Relaxed point defects in AlSi2Co2 (P-3m1)

Each is one defect in a periodic cell, named by the atoms that it adds and removes. Nearby atoms may have rearranged, and its site needn't be the most stable one. Unless it was free, the lattice is the bulk crystal's, which may come from another functional.

One interstitial H atom (Al3Co6HSi6), relaxed in r2SCAN with the lattice free:
16
Lattice="2.0215 -3.4471 9.2128 -2.0586 -3.3575 -9.1711 -0.1318 0.0832 -13.7595" pbc="T T T"
Co -0.236 -4.405 -12.928
H -1.327 -3.774 -12.176
Si -0.115 -2.075 -12.126
Si -0.105 -4.517 -10.677
Co -0.15 -2.186 -9.869
Co -0.13 -4.465 -8.377
Si -0.079 -2.22 -7.543
Si -0.08 -4.47 -6.13
Co -0.067 -2.233 -5.289
Al 1.871 -3.349 -4.532
Co -0.091 -4.502 -3.81
Si -0.133 -2.328 -2.955
Si -0.05 -4.539 -1.547
Co -0.024 -2.264 -0.715
Al 1.902 -3.384 0.058
Al 1.937 -3.391 4.529
